Relaxed structures: BaBi on amorphous SiO2

The learned potential PET-MAD made the oxide and the electrode by melting and quenching. DFT then relaxed the atoms toward forces of 0.1 eV/Å.

A periodic stack of oxide and electrode (Ba13Bi12O68Si34), relaxed in r2SCAN:
127
Lattice="10.5 0 0 0 10.5 0 0 0 26.3132" pbc="T T T"
O 5.344 9.224 0.022
O 4.768 1.94 0.201
O 7.857 8.898 0.777
Si 9.275 8.122 0.97
Si 6.392 9.397 1.218
O 2.748 0.767 1.307
Si 5.412 1.828 1.673
O 10.183 9.243 1.666
O 6.249 0.45 1.787
O 9.512 6.787 1.917
O 6.056 3.27 2.182
O 6.089 8.332 2.368
O 0.633 0.918 2.548
O 3.824 4.908 2.548
O 1.639 6.563 2.493
Si 2.24 1.218 2.809
O 4.149 2.123 2.803
Si 10.161 10.227 2.917
Si 0.104 6.194 2.984
Si 4.729 3.681 3.094
O 0.046 4.576 3.185
Si 3.022 6.163 3.249
O 8.704 0.322 3.401
O 1.848 2.672 3.542
O 4.052 7.372 3.52
Si 5.559 7.91 3.793
O 2.789 0.091 3.886
Si 0.477 3.336 4.152
O 0.233 9.446 4.218
O 9.601 2.523 4.477
O 6.506 6.784 4.52
O 10.298 6.783 4.469
O 5.012 3.967 4.648
O 2.54 5.726 4.715
O 5.666 9.218 4.745
Si 8.633 1.238 4.759
O 7.088 1.617 5.168
Si 3.083 0.061 5.485
O 4.218 1.248 5.618
O 1.017 3.795 5.65
Si 0.159 9.873 5.771
O 9.383 0.381 5.957
Si 1.992 5.037 6.034
Si 6.911 6.647 6.105
Si 10.115 6.921 6.067
O 1.58 0.089 6.184
Si 5.761 1.461 6.158
Si 4.96 4.215 6.243
O 8.53 6.514 6.338
O 3.771 9.303 6.34
Si 5.429 9.211 6.378
O 10.428 8.459 6.569
O 6.047 5.361 6.667
O 3.42 4.577 6.776
O 0.896 6.057 6.771
O 6.259 7.921 6.893
O 6.049 0.092 6.998
O 5.573 2.877 6.96
Ba 0.155 3.702 9.002
Ba 1.947 8.357 9.041
Ba 5.386 5.051 9.612
Bi 9.36 6.594 10.183
Bi 1.088 0.852 10.507
Bi 4.992 8.26 10.519
Ba 7.765 0.248 10.725
Bi 2.863 3.356 11.349
Bi 8.062 3.991 11.365
Bi 10.463 8.893 11.978
Ba 3.679 10.378 12.857
Ba 1.948 6.287 12.995
Ba 7.306 7.104 13.101
Ba 10.421 2.545 13.538
Bi 7.131 0.489 14.261
Ba 4.784 3.473 14.54
Bi 4.574 7.152 15.293
Bi 9.821 5.653 15.542
Bi 2.397 1.181 15.789
Ba 10.269 9.383 15.753
Bi 7.984 2.851 16.116
Bi 2.045 6.307 16.865
Ba 5.323 10.269 17.25
Ba 6.855 5.872 17.662
Ba 0.63 3.038 17.871
Si 0.054 9.391 19.038
O 7.157 10.315 18.957
O 0.119 0.577 19.548
O 6.752 7.859 19.766
O 1.434 8.917 19.94
O 9.254 8.886 20.027
Si 7.683 9.306 20.027
O 4.143 8.46 20.343
O 5.033 5.946 20.378
O 2.47 6.504 20.394
Si 5.453 7.523 20.672
Si 2.546 8.111 20.702
O 0.842 2.672 20.795
Si 0.316 1.121 21.027
O 3.089 4.037 20.961
Si 3.595 5.568 21.079
O 7.311 9.669 21.612
Si 1.737 3.615 21.766
O 1.308 0.333 22.1
O 9.558 1.015 22.109
O 0.882 4.928 22.205
O 5.862 7.644 22.236
O 2.421 8.211 22.341
O 3.744 5.974 22.656
Si 6.723 8.871 22.872
O 2.122 2.838 23.123
Si 0.079 0.299 23.207
Si 2.982 7.179 23.46
O 9.834 6.535 23.58
Si 0.582 5.502 23.707
O 10.236 9.317 23.739
O 5.701 9.756 23.785
O 7.865 8.264 23.859
Si 9.415 7.986 24.207
O 1.802 6.412 24.273
O 0.323 1.37 24.42
Si 1.25 2.715 24.49
O 3.857 8.006 24.541
O 0.438 4.14 24.636
Si 4.592 9.4 24.912
O 3.501 0.1 25.119
O 2.309 2.471 25.683
O 9.715 7.773 25.787
Si 3.292 1.297 26.195
